Relaxed surfaces of YMnFeO4 (P4122)

Miller indices refer to the conventional cell with roughly a = 6.3 Å, c = 8.9 Å. A slab's termination, or an adsorbate's site, needn't be the most stable one. Unless it was free, the lattice is the bulk crystal's, which may come from another functional.

A (110) slab (12 Fe, 12 Mn, 48 O and 12 Y atoms), relaxed in r2SCAN:
84
Lattice="8.8108 0 0 0 8.8598 0 0 0 28.5898" pbc="T T F"
Fe 0.224 7.287 8.299
Mn 3.988 7.592 8.512
O 3.944 0.691 8.579
O 7.191 7.761 8.608
O 4.185 5.688 8.721
O 1.962 7.954 8.683
Mn 2.117 1.055 8.813
O 0.23 1.084 8.854
O 2.3 2.97 8.865
Y 0.063 3.285 8.868
O 8.756 5.508 8.86
O 6.755 3.58 9.027
Y 6.388 5.685 8.971
Fe 3.273 4.359 9.797
Fe 7.897 0.028 10.01
Y 4.529 1.217 10.614
O 4.545 7.75 10.79
O 4.516 3.428 10.924
O 2.119 5.408 10.947
O 2.248 1.038 10.96
O 6.723 1.198 10.974
Y 2.314 7.639 10.997
O 0.021 3.31 11.062
Mn 6.682 3.448 11.055
Mn 0.006 5.458 11.077
O 6.708 5.606 11.111
O 0.054 7.667 11.145
Fe 1.153 2.15 12.1
Fe 5.535 6.721 12.102
O 4.398 1.192 13.046
Mn 4.419 3.369 13.02
O 4.329 5.518 12.992
O 2.306 3.298 13.098
O 6.586 3.434 13.142
Mn 2.207 5.361 13.059
O 0.11 5.396 13.196
O 2.299 7.644 13.212
O 0.081 1.07 13.325
Y 6.632 1.213 13.26
O 6.598 7.793 13.316
Y 0.047 7.616 13.405
Fe 3.358 0.055 14.244
Fe 7.763 4.375 14.346
Y 4.452 5.673 15.185
Y 2.227 3.217 15.33
O 4.486 3.36 15.265
O 2.193 5.497 15.274
O 2.181 0.996 15.447
O 6.704 5.646 15.378
O 4.515 7.894 15.393
O 6.711 1.132 15.491
O 8.804 3.238 15.544
Mn 6.613 7.928 15.531
Mn 0.014 1.061 15.57
O 8.734 7.772 15.598
Fe 5.558 2.28 16.49
Fe 1.13 6.568 16.487
O 4.46 5.623 17.445
Mn 2.277 0.982 17.535
O 4.426 1.119 17.528
O 2.302 7.684 17.479
Mn 4.412 7.832 17.513
O 2.317 3.232 17.616
O 6.653 3.392 17.63
Y 6.719 5.651 17.592
O 6.525 7.882 17.642
O 0.111 1.002 17.666
O 0.14 5.539 17.8
Y 0.124 3.212 17.976
Fe 3.491 4.402 18.579
Fe 7.679 0.071 18.793
O 2.35 0.85 19.562
Y 1.982 7.605 19.619
Y 4.469 1.145 19.721
O 6.706 1.46 19.725
O 4.635 3.346 19.735
O 4.351 7.781 19.73
Mn 6.523 3.375 19.777
O 6.368 5.335 19.907
O 8.59 7.602 19.869
O 8.349 3.739 20.011
O 2.786 5.529 19.982
Mn 8.394 5.697 20.078
Fe 4.629 6.003 20.291

A (211) slab (16 Fe, 16 Mn, 64 O and 16 Y atoms), relaxed in r2SCAN with the first 54 atoms held:
112
Lattice="10.811 0 0 -3.5502 11.9801 0 0 0 25.7021" pbc="T T F"
O 6.322 10.907 10.73
O 3.612 2.041 10.836
O 2.815 4.889 10.766
O 1.827 7.765 10.842
O 7.321 7.933 10.783
O 8.882 1.941 10.942
O 0.86 10.95 10.95
O 8.121 4.863 10.99
Fe 1.805 1.381 11.144
Fe -0.01 7.359 11.232
Mn 3.61 6.74 11.389
Y -2.584 9.934 11.449
Mn 4.588 3.935 11.455
Mn -0.998 3.718 11.588
Y 2.624 9.698 11.594
Y 5.385 0.92 11.667
Fe 8.966 0.245 11.841
Fe 7.231 6.319 11.87
O 0.775 2.671 12.127
O 5.394 5.788 12.055
O 4.529 8.616 12.135
O 6.28 2.882 12.205
O -0.1 5.659 12.178
O -1.661 11.791 12.248
O -0.82 8.793 12.273
O 3.609 11.652 12.29
Y 1.795 4.556 12.712
Mn 0.02 10.717 12.99
O 9.996 0.538 13.436
O 2.691 6.555 13.4
O 9.007 3.413 13.512
O 3.691 3.581 13.453
O 7.242 9.669 13.506
O 8.041 6.598 13.62
O 1.701 9.569 13.612
O 4.491 0.511 13.66
Fe 5.436 9.009 13.814
Fe 7.171 3.007 13.902
Mn -0.02 2.388 14.059
Y 4.596 5.582 14.119
Mn -2.592 11.563 14.125
Y -1.006 5.346 14.264
Y -1.795 8.548 14.337
Mn 2.632 11.346 14.258
Fe 3.6 1.967 14.54
Fe 1.785 7.873 14.511
O 1.763 1.436 14.725
O 7.08 1.307 14.848
O 0.899 4.264 14.805
O 4.405 10.299 14.797
O 6.36 4.441 14.943
O 5.52 7.439 14.918
O -0.901 10.51 14.875
O -0.021 7.3 14.96
Mn 0.182 7.537 7.939
O 3.739 0.185 8.208
O 2.427 3.314 8.201
O 1.615 6.361 8.208
O 9.323 0.084 8.34
O 7.302 6.666 8.343
O 0.981 9.201 8.308
O 6.785 9.417 8.308
O 8.316 3.289 8.451
Y 4.153 2.193 8.676
Y 10.03 2.096 8.949
Fe 5.659 5.804 8.942
Mn 2.623 8.093 8.867
Mn 8.15 8.272 8.879
Mn 7.35 11.163 8.864
Y 8.881 5.241 9
Fe 3.959 11.822 9.036
Fe 1.762 4.711 9.128
Fe 0.139 10.653 9.133
O -1.846 10.033 9.316
O 4.345 7.107 9.425
O 5.476 4.019 9.505
O -1.031 7.32 9.493
O 3.552 9.983 9.522
O 0.88 0.745 9.609
O 6.297 1.19 9.589
O -0.057 4.147 9.632
Y 5.427 8.942 9.995
Mn 7.176 2.972 10.153
Y 9.023 0.274 15.496
Mn 7.216 6.357 15.698
O 4.489 2.408 16.108
O 10.022 2.123 16.209
O 2.852 8.199 16.225
O 1.955 10.808 16.189
O 3.634 5.536 16.256
O 7.365 11.278 16.261
O 8.921 5.264 16.356
O 8.177 8.108 16.365
Fe 1.773 4.719 16.48
Fe 0.035 10.544 16.538
Mn 3.647 9.988 16.637
Mn 4.543 7.232 16.703
Fe 8.725 3.384 16.821
Fe 6.937 9.502 16.798
Y 5.937 0.963 16.862
Y 1.415 1.27 16.884
Mn -0.914 7.037 16.927
Y 5.425 4.159 16.976
O 4.183 11.624 17.235
O 5.114 8.954 17.305
O 3.257 0.141 17.381
O 5.931 6.255 17.356
O 7.018 2.805 17.537
O 1.931 3.246 17.481
O 0.873 6.104 17.498
O 0.023 8.889 17.539
Y 1.71 7.873 18.022

A (001) slab (16 Fe, 16 Mn, 64 O and 16 Y atoms), relaxed in r2SCAN with the first 58 atoms held:
112
Lattice="6.2648 0 0 0 12.5297 0 0 0 32.9215" pbc="T T F"
Fe 1.532 4.733 12.055
Fe 1.532 10.998 12.055
O 3.044 1.652 13.08
O 6.16 4.65 13.108
O 3.044 7.917 13.08
O 6.16 10.915 13.108
Y 4.529 0 13.157
O 6.16 1.614 13.205
Mn 4.542 3.132 13.157
O 3.044 4.613 13.234
Y 4.529 6.265 13.157
O 6.16 7.879 13.205
Mn 4.542 9.397 13.157
O 3.044 10.878 13.234
Fe 1.532 1.532 14.258
Fe 1.532 7.796 14.258
O 4.613 3.044 15.282
O 1.614 6.16 15.311
O 4.613 9.309 15.282
O 1.614 12.425 15.311
O 1.652 3.044 15.437
Y 0 4.529 15.359
Mn 3.132 4.542 15.359
O 4.65 6.16 15.408
O 1.652 9.309 15.437
Y 0 10.794 15.359
Mn 3.132 10.807 15.359
O 4.65 12.425 15.408
Fe 4.733 1.532 16.461
Fe 4.733 7.796 16.461
O 0.105 1.614 17.514
O 3.221 4.613 17.485
O 0.105 7.879 17.514
O 3.221 10.878 17.485
Y 1.736 0 17.562
O 3.221 1.652 17.639
Mn 1.722 3.132 17.562
O 0.105 4.65 17.61
Y 1.736 6.265 17.562
O 3.221 7.917 17.639
Mn 1.722 9.397 17.562
O 0.105 10.915 17.61
Fe 4.733 4.733 18.663
Fe 4.733 10.998 18.663
O 4.65 0.105 19.716
O 1.652 3.221 19.688
O 4.65 6.37 19.716
O 1.652 9.486 19.688
O 1.614 0.105 19.813
Y 0 1.736 19.765
Mn 3.132 1.722 19.765
O 4.613 3.221 19.842
O 1.614 6.37 19.813
Y 0 8.001 19.765
Mn 3.132 7.987 19.765
O 4.613 9.486 19.842
Fe 1.532 4.733 20.866
Fe 1.532 10.998 20.866
Fe 4.674 8.759 8.638
Y 1.822 0.011 8.742
Y 1.606 6.18 8.704
O 0.154 8.012 8.701
O 2.982 7.974 8.724
O 3.293 10.829 8.656
O 0.477 1.756 8.755
O 3.061 4.593 8.79
Mn 1.636 9.555 8.836
O 0.164 10.961 8.816
Mn 1.697 3.177 8.881
O 0.172 4.55 8.907
O 2.997 1.837 8.979
Fe 4.716 4.664 9.805
Fe 4.812 11.116 9.795
O 4.664 9.423 10.833
O 4.62 0.145 10.908
Y 6.231 1.724 10.877
O 1.633 6.341 10.907
O 4.665 6.361 10.88
Mn 3.131 7.921 10.927
O 1.673 9.469 10.934
O 1.61 0.056 10.955
Mn 3.097 1.75 10.988
O 1.626 3.208 11.008
Y 0.064 7.95 11.012
O 4.595 3.232 11.051
O 3.081 1.645 21.783
Mn 4.533 3.148 21.946
Y 4.53 12.499 21.932
O 6.047 1.627 22.012
O 3.055 4.592 21.976
O 6.2 4.593 21.99
Y 4.573 6.256 22.041
O 3.072 7.904 21.963
Mn 4.55 9.387 22.044
O 3.028 10.895 21.99
O 6.228 10.985 22.024
O 6.199 7.87 22.091
Fe 1.526 1.498 22.822
Fe 1.602 7.77 23.175
Mn 3.09 4.527 24.116
O 1.692 5.962 24.052
O 4.511 9.747 24.06
Mn 3.071 10.901 24.119
O 4.406 3.074 24.157
Y 0.073 4.397 24.163
O 4.548 5.677 24.164
O 1.699 9.493 24.16
Y 0.066 10.94 24.217
O 4.41 12.366 24.234
O 1.795 12.439 24.299
O 1.83 3.009 24.366
Fe 3.219 1.468 24.613

A (102) slab (12 Fe, 12 Mn, 48 O and 12 Y atoms), relaxed in r2SCAN with the first 36 atoms held:
84
Lattice="6.2648 0 0 0 15.3174 0 0 0 26.1109" pbc="T T F"
Fe 4.733 9.573 11.234
O 4.65 11.518 11.154
O 1.614 11.574 11.233
O 1.614 3.687 11.274
Fe 4.733 5.687 11.274
Mn 1.722 7.63 11.254
Mn 4.542 15.289 11.254
O 4.65 3.743 11.354
O 3.044 14.034 12.042
O 0.105 6.361 12.087
Mn 3.132 2.392 12.244
O 3.221 6.464 12.168
O 6.16 14.075 12.166
Y 0 2.381 12.252
O 1.652 8.925 12.942
O 4.613 1.122 13.043
Fe 1.532 10.84 13.036
Y 1.736 5.068 13.055
O 4.613 9.014 13.068
Y 4.529 12.727 13.055
Fe 1.532 14.613 13.075
O 1.652 1.211 13.169
O 3.221 3.672 13.943
Mn 3.132 7.744 13.867
Y 0 7.755 13.859
O 6.16 11.378 13.945
O 0.105 3.775 14.024
O 3.044 11.42 14.069
Fe 4.733 4.449 14.837
O 1.614 6.449 14.836
O 4.65 6.393 14.757
Fe 4.733 0.563 14.877
Mn 1.722 2.506 14.857
Mn 4.542 10.164 14.857
O 1.614 13.88 14.878
O 4.65 13.936 14.957
Mn 1.715 12.632 7.75
O 4.656 8.537 7.923
O 1.758 8.375 7.979
Fe 4.736 10.417 8.103
O 0.127 11.486 8.37
O 3.148 11.475 8.415
O 3.007 3.614 8.523
Y 0.028 7.029 8.551
O 0.03 4.553 8.682
Mn 3.243 7.523 8.778
O 1.607 14.002 9.157
Y 4.832 3.002 9.267
Y 1.593 10.021 9.394
Fe 1.718 4.427 9.481
O 1.893 6.388 9.61
O 4.503 6.416 9.584
Fe 1.643 0.523 9.846
O 4.53 14.116 9.85
Y 6.25 12.878 10.249
O 6.213 1.312 10.262
Mn 3.109 12.75 10.329
O 0.054 8.76 10.39
O 3.177 8.878 10.424
O 3.306 1.233 10.483
O 0.091 1.347 15.703
O 3.195 1.353 15.693
O 3.159 8.82 15.653
O 6.082 8.908 15.789
Mn 3.032 12.607 15.837
Y 6.18 12.609 16.027
Fe 1.542 9.663 16.134
O 4.385 11.436 16.321
O 1.759 3.785 16.619
Fe 1.549 5.727 16.648
O 1.629 11.43 16.575
O 4.536 3.806 16.681
Y 4.596 7.564 16.693
Y 1.721 15.218 16.738
O 3.274 13.874 17.341
Mn 3.168 2.577 17.369
Y 0.006 2.591 17.488
O 6.125 6.044 17.504
O 3.087 6.244 17.644
O 0.018 14.188 17.559
Fe 4.653 14.975 17.88
O 4.512 1.536 18.227
O 1.803 1.626 18.155
Mn 4.548 5.131 18.191

A (111) slab (12 Fe, 12 Mn, 48 O and 12 Y atoms), relaxed in r2SCAN with the first 34 atoms held:
84
Lattice="8.8598 0 0 4.4299 9.8617 0 0 0 27.1017" pbc="T T F"
O 5.646 7.414 11.536
Mn 7.863 7.402 11.452
O 9.969 7.477 11.475
Mn 5.427 2.372 11.649
O 7.644 2.447 11.608
O 3.321 2.435 11.695
Fe 2.166 0.94 12.045
O 7.751 9.307 12.395
Mn 9.857 9.37 12.441
O 12.074 9.295 12.482
Mn 3.433 4.34 12.638
O 5.539 4.265 12.615
O 10.076 4.328 12.554
Fe 4.43 7.861 12.991
O 7.793 6.363 13.411
Y 10.087 6.411 13.422
O 5.414 1.357 13.496
O 3.446 6.289 13.493
O 1.067 1.335 13.604
Y 7.632 1.373 13.636
Fe 6.694 4.876 14.024
Y 7.632 8.379 14.411
O 9.927 8.417 14.443
Y 10.087 3.341 14.626
O 7.793 3.389 14.637
O 3.446 3.463 14.555
O 5.414 8.395 14.552
Fe 4.43 1.891 15.057
Mn 3.433 5.412 15.409
O 5.539 5.487 15.433
O 10.076 5.424 15.494
Mn 0.997 0.382 15.607
O 3.214 0.457 15.566
O 7.751 0.445 15.653
O 2.734 4.352 7.623
O 8.034 4.724 7.816
Mn 9.918 4.658 7.97
O 7.997 1.612 8.521
Fe 7.081 3.242 8.51
O 2.913 1.28 8.624
Mn 7.938 6.396 8.728
O 9.864 6.396 8.685
Mn 1.028 1.594 8.778
O 6.084 6.389 8.76
Y 3.355 3.347 9.392
Fe 4.057 0.085 9.451
O 7.835 8.17 9.477
Y 5.548 8.337 9.484
O 5.565 3.351 9.648
O 9.928 3.444 9.615
O 12.249 8.254 9.57
Fe 11.116 6.824 10.067
Y 7.567 0.44 10.35
O 1.005 0.486 10.553
O 5.412 0.552 10.648
O 3.386 5.334 10.614
Y 5.673 5.338 10.686
O 7.922 5.459 10.677
Fe 8.852 3.866 11.141
Fe 10.989 8.877 15.96
O 12.045 7.347 16.343
O 7.52 7.284 16.383
Mn 7.653 2.447 16.475
Mn 5.314 7.451 16.45
O 1.043 2.246 16.617
O 5.547 2.483 16.583
Fe 8.781 5.906 16.85
O 7.884 4.34 17.453
O 5.695 9.29 17.458
O 10.03 9.438 17.492
O 3.263 4.457 17.572
Y 5.617 4.666 17.592
Y 7.915 8.984 17.696
Fe 2.356 2.821 18.039
Fe 0.727 1.003 18.29
Y 11.662 6.471 18.264
O 4.971 6.572 18.295
O 9.494 6.778 18.312
Y 5.543 1.504 18.542
O 7.773 1.478 18.543
O 3.349 1.226 18.584
Mn 8.058 3.314 19.191
O 9.882 2.937 19.35
O 6.163 3.446 19.378

A (111) slab (12 Fe, 12 Mn, 48 O and 12 Y atoms), relaxed in r2SCAN with the first 34 atoms held:
84
Lattice="8.8598 0 0 4.4299 9.8617 0 0 0 27.1017" pbc="T T F"
O 5.646 7.414 11.536
Mn 7.863 7.402 11.452
O 9.969 7.477 11.475
Mn 5.427 2.372 11.649
O 7.644 2.447 11.608
O 3.321 2.435 11.695
Fe 2.166 0.94 12.045
O 7.751 9.307 12.395
Mn 9.857 9.37 12.441
O 12.074 9.295 12.482
Mn 3.433 4.34 12.638
O 5.539 4.265 12.615
O 10.076 4.328 12.554
Fe 4.43 7.861 12.991
O 7.793 6.363 13.411
Y 10.087 6.411 13.422
O 5.414 1.357 13.496
O 3.446 6.289 13.493
O 1.067 1.335 13.604
Y 7.632 1.373 13.636
Fe 6.694 4.876 14.024
Y 7.632 8.379 14.411
O 9.927 8.417 14.443
Y 10.087 3.341 14.626
O 7.793 3.389 14.637
O 3.446 3.463 14.555
O 5.414 8.395 14.552
Fe 4.43 1.891 15.057
Mn 3.433 5.412 15.409
O 5.539 5.487 15.433
O 10.076 5.424 15.494
Mn 0.997 0.382 15.607
O 3.214 0.457 15.566
O 7.751 0.445 15.653
O 2.733 4.354 7.625
O 8.035 4.724 7.815
Mn 9.918 4.659 7.971
O 7.997 1.612 8.52
Fe 7.083 3.243 8.511
O 2.915 1.282 8.623
Mn 7.937 6.397 8.728
O 9.864 6.397 8.684
Mn 1.029 1.593 8.776
O 6.083 6.389 8.761
Y 3.354 3.349 9.393
Fe 4.055 0.086 9.452
O 7.833 8.172 9.478
Y 5.545 8.336 9.483
O 5.565 3.352 9.645
O 9.927 3.444 9.614
O 12.248 8.255 9.571
Fe 11.115 6.824 10.068
Y 7.569 0.442 10.351
O 1.007 0.484 10.551
O 5.413 0.552 10.646
O 3.386 5.335 10.614
Y 5.674 5.336 10.687
O 7.922 5.459 10.677
Fe 8.853 3.866 11.145
Fe 10.989 8.892 15.958
O 12.085 7.364 16.31
O 7.495 7.302 16.382
Mn 5.311 7.448 16.419
Mn 7.665 2.45 16.502
O 1.088 2.251 16.601
O 5.528 2.48 16.574
Fe 8.762 5.899 16.842
O 7.872 4.346 17.414
O 5.669 9.3 17.439
O 10.031 9.407 17.496
O 3.266 4.498 17.565
Y 5.625 4.64 17.591
Y 7.892 9.043 17.665
Fe 2.375 2.845 18.04
Y 11.667 6.509 18.24
O 5.021 6.626 18.181
Fe 0.722 1.029 18.298
O 9.525 6.719 18.304
O 7.765 1.482 18.417
O 3.364 1.237 18.559
Y 5.571 1.505 18.556
Mn 8.077 3.371 19.26
O 9.922 2.852 19.357
O 6.108 3.451 19.377

A (210) slab (16 Fe, 16 Mn, 64 O and 16 Y atoms), relaxed in r2SCAN:
112
Lattice="8.8108 0 0 0 14.0086 0 0 0 26.7863" pbc="T T F"
O 3.41 12.049 7.722
O 0.233 13.191 7.788
Mn 2.171 13.434 8.018
Y 8.805 1.241 8.456
O 2.28 1.361 8.514
O 1.606 8.403 8.465
O 6.709 1.505 8.7
O 6.829 8.503 8.705
Mn 8.589 8.543 8.805
O 8.803 3.465 8.948
Y 2.407 10.431 8.891
Fe 8.096 12.077 8.939
Y 6.538 3.554 9.204
Fe 1.739 4.027 9.22
O 4.303 3.753 9.321
O 0.082 10.381 9.301
O 4.506 10.339 9.524
Y 4.509 12.546 9.578
Fe 3.378 2.049 9.873
O 2.534 5.638 9.872
Mn 4.471 5.58 9.994
O 6.348 5.605 10.046
Fe 5.67 9.016 10.018
O 2.185 12.543 9.967
O 6.674 12.701 10.009
Mn 2.191 7.638 10.241
O 4.377 7.477 10.378
O 4.504 0.682 10.526
O 8.797 7.552 10.523
O 8.776 0.718 10.598
Mn 6.601 0.758 10.645
O 2.065 2.865 11.113
O 2.362 9.617 11.186
O 6.639 2.818 11.282
Fe 7.605 6.263 11.32
Fe 1.065 13.265 11.281
Mn 8.735 2.635 11.363
Y 0.19 9.681 11.534
O 6.7 9.753 11.504
O 4.376 12.041 11.928
O 8.676 4.771 11.997
Y 2.097 4.952 12.023
O 4.363 5.023 12.03
O 0.047 11.833 12.156
Y 6.601 11.968 12.162
Mn 4.358 0.06 12.484
O 2.248 0.087 12.561
Fe 5.458 3.545 12.603
O 2.064 7.08 12.647
Y 4.274 7.281 12.59
Fe 3.325 10.575 12.6
O 6.561 0.131 12.739
O 6.566 7.103 12.717
O 4.297 2.132 13.14
Mn 2.214 2.046 13.234
O 0.085 1.942 13.334
O 4.491 9.265 13.453
O 8.703 9.075 13.646
Mn 6.619 9.161 13.553
O 2.156 11.076 14.047
O 2.161 4.103 14.07
O 6.469 4.127 14.14
Fe 7.731 0.632 14.187
Y 8.68 3.926 14.196
Fe 1.053 7.662 14.183
O 6.653 11.12 14.226
Mn 8.764 11.147 14.303
Y 2.196 13.247 14.624
O 4.453 13.383 14.63
O 8.769 6.183 14.756
Y 6.502 6.255 14.763
O 4.27 6.436 14.79
O 8.781 13.175 14.858
O 2.294 1.454 15.282
Y 4.595 1.526 15.252
Mn 4.33 8.572 15.424
Fe 3.2 4.944 15.466
O 2.234 8.389 15.504
Fe 5.47 11.951 15.505
O 6.767 1.59 15.601
O 6.471 8.341 15.673
Mn 2.195 10.449 16.141
O 4.371 10.489 16.188
O 4.392 3.655 16.263
O 0.099 10.525 16.261
O 8.783 3.73 16.408
Mn 6.596 3.569 16.545
O 1.943 5.602 16.74
Fe 1.265 2.191 16.769
Mn 0.066 5.627 16.792
O 2.268 12.514 16.777
O 6.591 12.672 16.819
O 6.939 5.569 16.915
Fe 7.783 9.158 16.914
Y 0.103 12.67 17.208
O 0.101 0.868 17.262
O 4.487 0.826 17.485
O 8.709 7.453 17.465
Fe 6.145 7.18 17.566
Y 2.132 7.653 17.582
O 4.398 7.742 17.838
Fe 3.69 13.138 17.847
Y 6.812 0.776 17.895
Mn 4.183 2.664 17.982
O 2.423 2.704 18.082
O 2.304 9.702 18.086
O 6.012 2.804 18.322
O 6.686 9.846 18.272
Y 4.399 9.966 18.33
Mn 6.576 11.782 18.768
O 4.638 12.024 18.998
O 7.815 13.167 19.064

A (110) slab (12 Fe, 12 Mn, 48 O and 12 Y atoms), relaxed in r2SCAN:
84
Lattice="8.8108 0 0 0 8.8598 0 0 0 28.4919" pbc="T T F"
O 2.13 1.011 8.512
O 4.478 7.849 8.512
Y 4.308 1.264 8.598
Y 2.3 7.596 8.598
O 6.591 1.463 8.728
O 0.017 7.397 8.728
Fe 7.709 0 8.759
O 4.833 3.349 8.758
Mn 6.704 3.453 8.843
O 8.631 3.478 8.776
O 6.788 5.382 8.776
Mn 8.715 5.407 8.843
O 1.775 5.511 8.758
Fe 1.052 2.222 9.576
Fe 5.556 6.638 9.576
O 8.736 0.973 10.599
O 6.683 7.887 10.599
O 2.253 3.283 10.694
Mn 4.431 3.499 10.719
Mn 2.178 5.361 10.719
O 4.355 5.577 10.694
O 4.337 1.204 10.799
O 2.271 7.656 10.799
O 6.57 3.464 11.01
O 0.038 5.396 11.01
Y 6.543 1.265 11.147
Y 0.065 7.594 11.147
Fe 3.304 0 11.905
Fe 7.709 4.43 12.17
Y 2.173 3.207 12.919
Y 4.435 5.653 12.919
O 2.06 0.97 13.025
O 4.428 3.375 12.978
O 2.18 5.485 12.978
O 4.548 7.89 13.025
O 8.751 3.154 13.233
O 6.668 5.706 13.233
O 6.71 1.072 13.31
O 8.709 7.788 13.31
Mn 8.772 1.002 13.393
Mn 6.647 7.858 13.393
Fe 5.507 2.329 14.246
Fe 1.101 6.531 14.246
Mn 2.242 1.002 15.099
Mn 4.366 7.858 15.099
O 4.304 1.072 15.181
O 2.304 7.788 15.181
O 2.263 3.154 15.259
O 4.345 5.706 15.259
O 0.143 0.97 15.467
O 6.585 3.375 15.514
O 0.023 5.485 15.514
O 6.465 7.89 15.467
Y 0.029 3.207 15.573
Y 6.579 5.653 15.573
Fe 3.304 4.43 16.322
Fe 7.709 0 16.587
Y 4.47 1.265 17.345
Y 2.138 7.594 17.345
O 4.443 3.464 17.482
O 2.165 5.396 17.482
O 6.676 1.204 17.693
O 8.743 7.656 17.693
O 8.76 3.283 17.798
Mn 6.583 3.499 17.773
Mn 0.025 5.361 17.773
O 6.659 5.577 17.798
O 2.277 0.973 17.893
O 4.331 7.887 17.893
Fe 1.151 2.222 18.916
Fe 5.457 6.638 18.916
Mn 4.31 3.453 19.649
Mn 2.298 5.407 19.649
Fe 3.304 0 19.733
O 6.18 3.349 19.734
O 2.382 3.478 19.716
O 4.226 5.382 19.716
O 0.428 5.511 19.734
O 4.422 1.463 19.764
O 2.186 7.397 19.764
Y 6.705 1.264 19.894
Y 8.713 7.596 19.894
O 0.073 1.011 19.98
O 6.535 7.849 19.98

A (113) slab (20 Fe, 20 Mn, 80 O and 20 Y atoms), relaxed in r2SCAN with the first 50 atoms held:
140
Lattice="8.8598 0 0 4.4299 15.9451 0 0 0 27.5371" pbc="T T F"
Fe 2.166 3.043 11.562
Mn 12.293 12.639 11.807
Mn 5.427 4.482 11.929
O 7.644 4.568 11.931
O 10.076 12.607 11.887
O 5.539 12.692 11.865
O 3.321 4.514 12.001
Fe 8.86 6.065 12.201
Y 7.632 15.71 12.414
Y 5.657 7.538 12.547
O 7.875 7.679 12.546
O 5.414 15.654 12.544
O 9.927 15.727 12.461
O 3.363 7.574 12.581
Fe 11.124 9.169 12.786
O 5.414 2.684 13.029
O 7.875 10.66 13.027
O 3.363 10.765 12.992
Y 5.657 10.801 13.026
O 1.067 2.611 13.112
Y 7.632 2.628 13.159
Fe 8.86 12.273 13.371
O 7.644 13.771 13.642
O 12.18 13.824 13.572
Mn 5.427 13.856 13.643
O 5.539 5.646 13.708
O 10.076 5.731 13.686
Mn 3.433 5.7 13.765
Fe 11.026 15.296 14.01
O 5.646 8.915 14.334
Mn 7.863 8.947 14.255
O 9.969 9 14.313
Mn 0.997 0.79 14.377
O 7.751 0.822 14.449
O 3.214 0.876 14.379
Fe 4.43 2.373 14.649
O 5.497 12.035 14.909
Y 12.062 12.018 14.862
Y 1.228 3.845 14.995
O 7.793 3.882 15.028
O 3.446 3.987 14.993
O 9.844 11.962 14.991
Fe 6.694 5.477 15.234
O 7.793 7.072 15.44
O 3.446 6.968 15.475
Y 10.087 7.109 15.474
O 5.414 14.937 15.477
Y 7.632 14.881 15.607
O 9.927 14.864 15.56
Fe 4.43 8.581 15.819
O 2.764 0.188 7.338
Mn 4.555 0.828 7.7
O 3.783 2.598 7.78
O 4.105 14.516 7.935
O 8.364 1.907 8.025
Fe 7.587 0.19 8.196
Y 1.705 1.942 8.343
O 5.408 9.45 8.295
Y 7.407 9.917 8.346
O 9.651 9.705 8.43
Y 6.277 14.688 8.531
O 2.939 5.238 8.776
O 7.992 5.178 8.758
Fe 4.266 3.95 8.889
O 5.694 12.594 8.936
Mn 3.767 12.958 8.927
O 10.724 13.028 8.907
O 5.871 0.279 9.013
Mn 9.895 5.179 8.971
Fe 6.994 6.496 9.589
O 7.933 8.177 9.563
Mn 9.889 8.257 9.572
O 1.191 0.352 9.733
Y 7.692 3.197 9.688
O 2.921 8.405 9.656
Fe 4.39 9.622 9.766
O 1.105 3.375 10.005
Y 10.195 11.191 9.979
O 3.572 11.366 10.044
O 5.539 3.374 10.143
O 7.881 11.115 10.09
O 7.773 14.239 10.359
Y 10.092 14.482 10.439
Fe 6.788 12.592 10.502
Y 3.25 6.428 10.596
O 9.871 6.537 10.564
O 5.47 6.303 10.696
O 12.327 14.316 10.696
Fe 8.74 0.024 11.041
O 7.531 1.504 11.219
O 3.366 1.619 11.213
Mn 5.353 1.609 11.248
O 5.68 9.41 11.265
O 9.947 9.409 11.35
Mn 7.914 9.392 11.374
O 1.063 1.953 16.131
Mn 7.754 2.023 16.143
Mn 9.958 10.129 16.08
O 5.606 2.024 16.197
O 7.812 10.04 16.172
O 3.296 10.144 16.191
Fe 6.55 11.507 16.351
Mn 3.468 5.201 16.65
O 5.517 5.183 16.693
Mn 9.836 13.117 16.74
O 10.103 5.247 16.766
O 7.698 12.942 16.831
O 12.042 13.18 16.81
Fe 4.486 14.616 17.114
O 9.974 8.358 17.33
O 3.329 0.188 17.498
O 7.912 0.279 17.484
O 5.478 8.092 17.472
Y 7.743 8.156 17.524
Y 5.647 0.117 17.603
Fe 2.204 1.745 17.662
O 10.017 11.399 17.766
O 7.945 3.288 17.944
O 5.522 11.165 17.858
O 3.342 3.315 18.03
Y 5.68 3.387 18.085
Y 3.376 11.396 18.13
Fe 8.796 4.978 18.247
Fe 8.233 11.061 18.286
O 7.348 6.223 18.435
O 3.491 6.425 18.432
Mn 5.448 6.36 18.444
Fe 2.66 8.154 18.426
O 9.475 14.121 18.351
O 5.617 14.215 18.458
Mn 7.467 14.233 18.528
Mn 8.155 1.601 18.894
O 1.062 1.633 19.095
Mn 5.526 9.563 19.057
O 6.282 1.551 19.151
O 7.444 9.647 19.158
O 3.594 9.534 19.278
O 5.186 4.914 19.589
Y 2.952 4.664 19.664
O 9.794 5.04 19.74
